Relaxed structures: GaP0.125Sb0.875/GaP0.3125Sb0.6875 on InP(001)

Each layer is strained to the substrate's lattice, and an alloy is one quasirandom cell.

A superlattice of the two layers (Ga48P13Sb35), relaxed in r2SCAN:
96
Lattice="8.3226 0 0 0 8.3226 0 0 0 36.1417" pbc="T T T"
Ga 0.052 4.132 0.612
Ga 4.124 4.338 0.654
Ga 0.139 0.024 0.801
Ga 4.023 8.201 0.872
Sb 6.24 4.149 2.184
P 2.085 0.003 2.274
Sb 2.09 4.169 2.254
Sb 6.244 8.316 2.273
Ga 2.203 1.951 3.74
Ga 2.053 6.388 3.668
Ga 6.081 2.083 3.842
Ga 6.292 6.212 3.773
P 4.126 2.048 5.246
Sb 4.146 6.243 5.247
Sb 0.004 2.064 5.254
Sb 0.036 6.258 5.329
Ga 4.159 0.128 6.708
Ga 4.136 4.003 6.689
Ga 0.022 4.137 6.848
Ga 8.317 0.022 6.874
Sb 2.115 0.026 8.377
Sb 6.2 0.025 8.373
Sb 2.118 4.126 8.375
Sb 6.207 4.13 8.374
Ga 2.103 6.232 9.935
Ga 2.086 2.083 9.978
Ga 6.241 2.056 9.997
Ga 6.217 6.261 9.961
Sb 0.019 2.06 11.562
Sb 4.148 2.06 11.559
Sb 0.018 6.261 11.562
Sb 4.142 6.263 11.562
Ga 8.304 4.139 13.133
Ga 4.18 4.157 13.091
Ga 0.154 0.025 13.222
Ga 4.023 0.007 13.181
P 2.12 0.038 14.634
Sb 6.218 0.031 14.638
Sb 2.108 4.135 14.656
Sb 6.211 4.121 14.74
Ga 2.114 6.403 16.002
Ga 2.194 1.935 16.164
Ga 6.22 6.291 16.198
Ga 6.076 2.011 16.351
Sb 0.067 6.329 17.627
Sb 0.031 2.001 17.711
P 4.08 1.985 17.707
Sb 4.1 6.283 17.707
Ga 4.106 3.987 19.05
Ga 0.046 4.202 19.102
Ga 4.015 0.113 19.276
Ga 0.137 8.285 19.362
Sb 6.244 4.164 20.617
Sb 2.078 4.152 20.692
P 2.077 8.32 20.75
Sb 6.236 0.007 20.773
Ga 1.951 1.954 22.124
Ga 2.102 6.352 22.188
Ga 6.418 2.14 22.256
Ga 6.212 6.198 22.311
P 0.038 6.236 23.537
P 0.064 2.088 23.596
Sb 4.14 2.095 23.587
P 4.115 6.228 23.592
Ga 0.016 8.306 24.83
Ga 0.136 4.188 24.934
Ga 4.16 8.177 24.946
Ga 4.01 4.301 25.042
P 2.055 4.203 26.423
Sb 6.272 8.297 26.446
Sb 6.254 4.195 26.473
Sb 2.061 8.309 26.462
Ga 2.079 2.259 27.852
Ga 2.062 6.089 27.889
Ga 6.239 2.06 28.02
Ga 6.262 6.272 28.068
Sb 0.052 2.093 29.541
Sb 4.104 2.093 29.549
Sb 0.06 6.238 29.547
Sb 4.107 6.237 29.558
Ga 4.182 4.163 31.148
Ga 8.3 4.185 31.103
Ga 0.187 8.304 31.141
Ga 3.965 0.003 31.185
P 2.045 8.296 32.642
Sb 6.267 8.306 32.563
Sb 2.054 4.179 32.652
Sb 6.271 4.188 32.739
Ga 1.964 1.934 34.019
Ga 2.057 6.373 34.141
Ga 6.414 2.013 34.186
Ga 6.26 6.328 34.292
P 0.082 2.013 35.504
Sb 4.133 2.035 35.506
P 4.109 6.339 35.5
P 0.051 6.305 35.56
